Relaxed structures from a DFT study of NH2 adsorbed on Rh(111) precovered with 7.9 NH per nm²

They can include metastable forms and reference structures, such as a clean host or a free molecule. Learned potentials proposed many of the starting structures, and made any amorphous part.

A slab (H10N9Rh64), relaxed in rev-vdW-DF2 with the first 32 atoms held:
83
Lattice="10.7803 0 0 -5.3901 9.336 0 0 0 22.5" pbc="T T F"
Rh 0 1.556 6
Rh 2.695 1.556 6
Rh 5.39 1.556 6
Rh 8.085 1.556 6
Rh -1.347 3.89 6
Rh 1.347 3.89 6
Rh 4.043 3.89 6
Rh 6.738 3.89 6
Rh -2.695 6.224 6
Rh 0 6.224 6
Rh 2.695 6.224 6
Rh 5.39 6.224 6
Rh -4.043 8.558 6
Rh -1.348 8.558 6
Rh 1.348 8.558 6
Rh 4.043 8.558 6
Rh 1.347 0.778 8.2
Rh 4.043 0.778 8.2
Rh 6.738 0.778 8.2
Rh 9.433 0.778 8.2
Rh 0 3.112 8.2
Rh 2.695 3.112 8.2
Rh 5.39 3.112 8.2
Rh 8.085 3.112 8.2
Rh -1.347 5.446 8.2
Rh 1.347 5.446 8.2
Rh 4.043 5.446 8.2
Rh 6.738 5.446 8.2
Rh -2.695 7.78 8.2
Rh 0 7.78 8.2
Rh 2.695 7.78 8.2
Rh 5.39 7.78 8.2
Rh 5.402 4.678 10.349
Rh 2.693 0.005 10.413
Rh 5.386 0.003 10.378
Rh 8.087 0.002 10.374
Rh -1.336 2.325 10.377
Rh 1.359 2.333 10.363
Rh 4.038 2.337 10.367
Rh 6.737 2.325 10.413
Rh 0.004 4.669 10.405
Rh 2.697 4.664 10.36
Rh 8.082 4.669 10.366
Rh -1.343 6.992 10.357
Rh 1.352 7.009 10.353
Rh 4.037 7.011 10.394
Rh 6.726 6.995 10.357
Rh -5.383 9.335 10.394
Rh 0.051 1.571 12.533
Rh 5.312 1.56 12.548
Rh 4.078 3.906 12.497
Rh -1.393 3.92 12.562
Rh -2.675 6.213 12.595
Rh 2.664 6.201 12.557
Rh -1.378 8.533 12.63
Rh 8.101 1.6 12.714
Rh 1.345 3.865 12.709
Rh 6.731 3.914 12.736
Rh 5.326 6.193 12.705
Rh -4.083 8.528 12.705
Rh 1.366 8.618 12.663
Rh 3.995 8.593 12.656
Rh 2.735 1.563 12.826
Rh 0.007 6.176 12.75
N -2.706 7.72 13.848
N 8.074 0.033 13.917
N 1.237 2.289 13.909
N 8.148 3.179 13.916
N 5.287 4.615 13.908
N 1.447 5.425 13.892
N 0.022 7.835 13.854
N 5.291 7.777 13.886
N 4.217 1.569 14.302
H 8.076 0.001 14.945
H 4.255 0.748 14.912
H 1.189 2.284 14.936
H 4.243 2.428 14.859
H 8.173 3.196 14.943
H 5.26 4.642 14.937
H 1.463 5.459 14.919
H -2.666 7.682 14.875
H 0.014 7.838 14.883
H 5.291 7.786 14.914

A slab (H10N9Rh64), relaxed in rev-vdW-DF2 with the first 32 atoms held:
83
Lattice="10.7803 0 0 -5.3901 9.336 0 0 0 22.5" pbc="T T F"
Rh 0 1.556 6
Rh 2.695 1.556 6
Rh 5.39 1.556 6
Rh 8.085 1.556 6
Rh -1.347 3.89 6
Rh 1.347 3.89 6
Rh 4.043 3.89 6
Rh 6.738 3.89 6
Rh -2.695 6.224 6
Rh 0 6.224 6
Rh 2.695 6.224 6
Rh 5.39 6.224 6
Rh -4.043 8.558 6
Rh -1.348 8.558 6
Rh 1.348 8.558 6
Rh 4.043 8.558 6
Rh 1.347 0.778 8.2
Rh 4.043 0.778 8.2
Rh 6.738 0.778 8.2
Rh 9.433 0.778 8.2
Rh 0 3.112 8.2
Rh 2.695 3.112 8.2
Rh 5.39 3.112 8.2
Rh 8.085 3.112 8.2
Rh -1.347 5.446 8.2
Rh 1.347 5.446 8.2
Rh 4.043 5.446 8.2
Rh 6.738 5.446 8.2
Rh -2.695 7.78 8.2
Rh 0 7.78 8.2
Rh 2.695 7.78 8.2
Rh 5.39 7.78 8.2
Rh -1.332 6.989 10.347
Rh 1.355 7 10.341
Rh 2.692 0.006 10.388
Rh 8.094 0.004 10.371
Rh -1.341 2.328 10.386
Rh 1.355 2.33 10.355
Rh 4.037 2.344 10.376
Rh 6.728 2.33 10.397
Rh -0.006 4.657 10.366
Rh 2.673 4.658 10.393
Rh 5.39 4.677 10.359
Rh 8.076 4.663 10.388
Rh 4.035 7.007 10.379
Rh 6.729 6.992 10.359
Rh -5.378 9.33 10.386
Rh 0.016 9.325 10.393
Rh 0.061 1.556 12.534
Rh 4.033 3.935 12.521
Rh -1.338 8.533 12.531
Rh 5.331 1.537 12.561
Rh 2.667 6.217 12.579
Rh -2.672 6.263 12.576
Rh 8.07 1.613 12.66
Rh -1.402 3.917 12.658
Rh 6.683 3.932 12.714
Rh -0.002 6.235 12.65
Rh 5.341 6.226 12.724
Rh -4.012 8.546 12.74
Rh 1.339 8.604 12.679
Rh 4.055 8.621 12.663
Rh 2.768 1.559 12.793
Rh 1.356 3.887 12.758
N 1.371 7.015 13.83
N 8.093 0.083 13.871
N 1.291 2.246 13.881
N 8.052 3.143 13.906
N 5.264 4.637 13.912
N -0.081 4.692 13.871
N -2.57 7.758 13.869
N 5.342 7.804 13.907
N 4.215 1.517 14.29
H 8.087 0.074 14.899
H 4.249 0.67 14.864
H 1.239 2.239 14.909
H 4.247 2.358 14.876
H 8.085 3.131 14.933
H -0.096 4.724 14.9
H 5.246 4.666 14.941
H 1.394 6.981 14.858
H -2.567 7.687 14.894
H 5.336 7.818 14.936

A slab (H10N9Rh64), relaxed in rev-vdW-DF2 with the first 32 atoms held:
83
Lattice="10.7803 0 0 -5.3901 9.336 0 0 0 22.5" pbc="T T F"
Rh 0 1.556 6
Rh 2.695 1.556 6
Rh 5.39 1.556 6
Rh 8.085 1.556 6
Rh -1.347 3.89 6
Rh 1.347 3.89 6
Rh 4.043 3.89 6
Rh 6.738 3.89 6
Rh -2.695 6.224 6
Rh 0 6.224 6
Rh 2.695 6.224 6
Rh 5.39 6.224 6
Rh -4.043 8.558 6
Rh -1.348 8.558 6
Rh 1.348 8.558 6
Rh 4.043 8.558 6
Rh 1.347 0.778 8.2
Rh 4.043 0.778 8.2
Rh 6.738 0.778 8.2
Rh 9.433 0.778 8.2
Rh 0 3.112 8.2
Rh 2.695 3.112 8.2
Rh 5.39 3.112 8.2
Rh 8.085 3.112 8.2
Rh -1.347 5.446 8.2
Rh 1.347 5.446 8.2
Rh 4.043 5.446 8.2
Rh 6.738 5.446 8.2
Rh -2.695 7.78 8.2
Rh 0 7.78 8.2
Rh 2.695 7.78 8.2
Rh 5.39 7.78 8.2
Rh 5.385 0.002 10.365
Rh 8.087 0.004 10.358
Rh 1.354 2.331 10.383
Rh 4.038 2.34 10.354
Rh 6.729 2.33 10.396
Rh 9.425 2.324 10.394
Rh -0.011 4.655 10.384
Rh 2.69 4.658 10.352
Rh 5.404 4.676 10.355
Rh 8.085 4.66 10.426
Rh -1.338 6.99 10.353
Rh 1.343 7.002 10.364
Rh 4.055 7.008 10.383
Rh 6.74 6.988 10.393
Rh -2.709 9.335 10.373
Rh 5.391 9.328 10.389
Rh 0.058 1.553 12.542
Rh 4.051 3.913 12.503
Rh 2.686 6.224 12.489
Rh -1.306 8.556 12.524
Rh 5.293 1.528 12.592
Rh 2.733 1.595 12.628
Rh 1.304 8.558 12.55
Rh 8.021 1.513 12.672
Rh 6.677 3.908 12.68
Rh 5.374 6.221 12.707
Rh -2.678 6.281 12.698
Rh -4.062 8.638 12.711
Rh 3.998 8.59 12.661
Rh 1.425 3.873 12.766
Rh 0.061 6.248 12.756
Rh -1.356 3.829 12.967
N -2.619 7.933 13.846
N 0.137 2.922 13.932
N 7.905 3.014 13.932
N 5.271 4.626 13.894
N -1.349 5.541 13.935
N 1.529 5.511 13.888
N 5.335 7.817 13.884
N 2.57 9.266 13.877
N 4.035 1.549 14.248
H 4.014 0.715 14.839
H 4.065 2.399 14.817
H 5.269 4.629 14.924
H 1.548 5.544 14.914
H 5.331 7.83 14.912
H -2.604 7.859 14.873
H 2.557 9.259 14.905
H 0.213 2.82 14.952
H 7.816 2.962 14.956
H -1.367 5.656 14.959

A slab (H10N9Rh64), relaxed in rev-vdW-DF2 with the first 32 atoms held:
83
Lattice="10.7803 0 0 -5.3901 9.336 0 0 0 22.5" pbc="T T F"
Rh 0 1.556 6
Rh 2.695 1.556 6
Rh 5.39 1.556 6
Rh 8.085 1.556 6
Rh -1.347 3.89 6
Rh 1.347 3.89 6
Rh 4.043 3.89 6
Rh 6.738 3.89 6
Rh -2.695 6.224 6
Rh 0 6.224 6
Rh 2.695 6.224 6
Rh 5.39 6.224 6
Rh -4.043 8.558 6
Rh -1.348 8.558 6
Rh 1.348 8.558 6
Rh 4.043 8.558 6
Rh 1.347 0.778 8.2
Rh 4.043 0.778 8.2
Rh 6.738 0.778 8.2
Rh 9.433 0.778 8.2
Rh 0 3.112 8.2
Rh 2.695 3.112 8.2
Rh 5.39 3.112 8.2
Rh 8.085 3.112 8.2
Rh -1.347 5.446 8.2
Rh 1.347 5.446 8.2
Rh 4.043 5.446 8.2
Rh 6.738 5.446 8.2
Rh -2.695 7.78 8.2
Rh 0 7.78 8.2
Rh 2.695 7.78 8.2
Rh 5.39 7.78 8.2
Rh 2.697 4.668 10.349
Rh 5.396 0.001 10.409
Rh 8.087 0.001 10.386
Rh 1.352 2.338 10.365
Rh 4.038 2.338 10.362
Rh 6.736 2.327 10.355
Rh 9.432 2.328 10.354
Rh 0 4.669 10.389
Rh 5.399 4.671 10.4
Rh 8.087 4.66 10.413
Rh -4.025 6.996 10.381
Rh -1.355 7 10.367
Rh 1.351 7.007 10.366
Rh 4.041 7.007 10.367
Rh -2.697 9.326 10.354
Rh 5.387 9.334 10.404
Rh 2.697 1.521 12.529
Rh 2.692 6.214 12.532
Rh -0.036 6.275 12.548
Rh 0.017 1.611 12.565
Rh 5.365 1.613 12.557
Rh 5.41 6.282 12.557
Rh 8.085 1.552 12.688
Rh 1.376 3.926 12.696
Rh 4.007 3.931 12.694
Rh 6.682 3.946 12.72
Rh -1.293 3.951 12.7
Rh -2.705 6.191 12.67
Rh -4.046 8.582 12.724
Rh -1.357 8.575 12.708
Rh 1.344 8.564 12.723
Rh 4.03 8.573 12.704
N 8.094 3.161 13.849
N 8.079 0.024 13.931
N 2.697 0.113 13.897
N 0.059 3.078 13.876
N 5.317 3.072 13.879
N 2.689 4.805 13.896
N -0.021 7.715 13.892
N 5.379 7.73 13.899
N -2.646 6.176 14.699
H 2.712 0.195 14.923
H 5.332 3.032 14.905
H 0.022 3.065 14.903
H 8.125 3.187 14.878
H 2.686 4.849 14.923
H -0.093 7.612 14.912
H 5.393 7.685 14.926
H 8.087 0.038 14.959
H 7.321 5.636 15.027
H -2.807 7.137 15.03

A slab (H10N9Rh64), relaxed in rev-vdW-DF2 with the first 32 atoms held:
83
Lattice="10.7803 0 0 -5.3901 9.336 0 0 0 22.5" pbc="T T F"
Rh 0 1.556 6
Rh 2.695 1.556 6
Rh 5.39 1.556 6
Rh 8.085 1.556 6
Rh -1.347 3.89 6
Rh 1.347 3.89 6
Rh 4.043 3.89 6
Rh 6.738 3.89 6
Rh -2.695 6.224 6
Rh 0 6.224 6
Rh 2.695 6.224 6
Rh 5.39 6.224 6
Rh -4.043 8.558 6
Rh -1.348 8.558 6
Rh 1.348 8.558 6
Rh 4.043 8.558 6
Rh 1.347 0.778 8.2
Rh 4.043 0.778 8.2
Rh 6.738 0.778 8.2
Rh 9.433 0.778 8.2
Rh 0 3.112 8.2
Rh 2.695 3.112 8.2
Rh 5.39 3.112 8.2
Rh 8.085 3.112 8.2
Rh -1.347 5.446 8.2
Rh 1.347 5.446 8.2
Rh 4.043 5.446 8.2
Rh 6.738 5.446 8.2
Rh -2.695 7.78 8.2
Rh 0 7.78 8.2
Rh 2.695 7.78 8.2
Rh 5.39 7.78 8.2
Rh 2.69 4.668 10.345
Rh 8.086 4.659 10.349
Rh -1.356 6.996 10.327
Rh -0.002 0.002 10.393
Rh 5.388 0.011 10.364
Rh 1.362 2.329 10.383
Rh 4.041 2.345 10.399
Rh 6.746 2.34 10.429
Rh 9.434 2.317 10.399
Rh 0 4.66 10.376
Rh 5.392 4.666 10.366
Rh 1.353 7.007 10.354
Rh 4.047 7.003 10.382
Rh 6.738 6.998 10.381
Rh -2.705 9.33 10.406
Rh 2.695 9.327 10.366
Rh 2.671 6.223 12.54
Rh -0.014 6.269 12.54
Rh -1.343 8.485 12.547
Rh 8.081 1.507 12.557
Rh 5.394 1.591 12.576
Rh -1.357 3.88 12.639
Rh 3.996 3.906 12.65
Rh -2.675 6.215 12.555
Rh 5.391 6.198 12.642
Rh 0.057 1.562 12.702
Rh 6.78 3.841 12.72
Rh 1.311 3.926 12.681
Rh -4.017 8.485 12.718
Rh 4.01 8.557 12.724
Rh 2.84 1.53 12.785
Rh 1.331 8.551 12.761
N 8.068 0.09 13.924
N 1.425 0.733 13.869
N -0.041 3.147 13.888
N 5.384 4.625 13.855
N -2.63 4.748 13.859
N 2.636 4.763 13.851
N -0.081 7.723 13.893
N 5.366 7.708 13.897
N 4.272 1.512 14.306
H 1.409 0.739 14.898
H 4.297 0.652 14.863
H 4.297 2.335 14.915
H -0.052 3.169 14.916
H 5.364 4.696 14.883
H -2.633 4.763 14.887
H 2.682 4.792 14.879
H -0.12 7.615 14.914
H 5.376 7.689 14.926
H 8.074 0.133 14.951

A slab (H8N8Rh64), relaxed in rev-vdW-DF2 with the first 32 atoms held:
80
Lattice="10.7803 0 0 -5.3901 9.336 0 0 0 22.5" pbc="T T F"
Rh 0 1.556 6
Rh 2.695 1.556 6
Rh 5.39 1.556 6
Rh 8.085 1.556 6
Rh -1.347 3.89 6
Rh 1.347 3.89 6
Rh 4.043 3.89 6
Rh 6.738 3.89 6
Rh -2.695 6.224 6
Rh 0 6.224 6
Rh 2.695 6.224 6
Rh 5.39 6.224 6
Rh -4.043 8.558 6
Rh -1.348 8.558 6
Rh 1.348 8.558 6
Rh 4.043 8.558 6
Rh 1.347 0.778 8.2
Rh 4.043 0.778 8.2
Rh 6.738 0.778 8.2
Rh 9.433 0.778 8.2
Rh 0 3.112 8.2
Rh 2.695 3.112 8.2
Rh 5.39 3.112 8.2
Rh 8.085 3.112 8.2
Rh -1.347 5.446 8.2
Rh 1.347 5.446 8.2
Rh 4.043 5.446 8.2
Rh 6.738 5.446 8.2
Rh -2.695 7.78 8.2
Rh 0 7.78 8.2
Rh 2.695 7.78 8.2
Rh 5.39 7.78 8.2
Rh 1.343 2.337 10.335
Rh 5.386 0.001 10.377
Rh 8.089 0.001 10.372
Rh -1.337 2.332 10.377
Rh 4.039 2.331 10.352
Rh 6.744 2.331 10.388
Rh -2.699 4.675 10.373
Rh 0.005 4.67 10.412
Rh 2.699 4.662 10.367
Rh 5.396 4.673 10.362
Rh -1.342 6.993 10.372
Rh 1.353 7.007 10.357
Rh 4.037 7.007 10.395
Rh 6.73 6.995 10.362
Rh -5.387 9.334 10.395
Rh -2.696 9.325 10.401
Rh 5.305 1.548 12.51
Rh 4.081 3.848 12.549
Rh 0.047 1.579 12.564
Rh 2.707 1.567 12.588
Rh -1.39 3.925 12.572
Rh -2.666 6.233 12.607
Rh 2.667 6.188 12.566
Rh 8.092 1.597 12.702
Rh 1.351 3.854 12.725
Rh 6.731 3.906 12.737
Rh 5.328 6.185 12.709
Rh -4.083 8.54 12.696
Rh -1.368 8.6 12.706
Rh 1.357 8.624 12.663
Rh 3.993 8.591 12.657
Rh 0.009 6.183 12.755
N 8.071 0.037 13.913
N 1.368 2.232 13.88
N 8.146 3.172 13.914
N 5.286 4.602 13.907
N 1.443 5.421 13.898
N -2.711 7.744 13.862
N 0.027 7.839 13.874
N 5.295 7.775 13.882
H 8.064 0.017 14.941
H 1.362 2.167 14.904
H 8.17 3.184 14.94
H 5.23 4.575 14.933
H 1.472 5.46 14.924
H -2.698 7.708 14.888
H 5.301 7.794 14.909
H 0.037 7.863 14.902
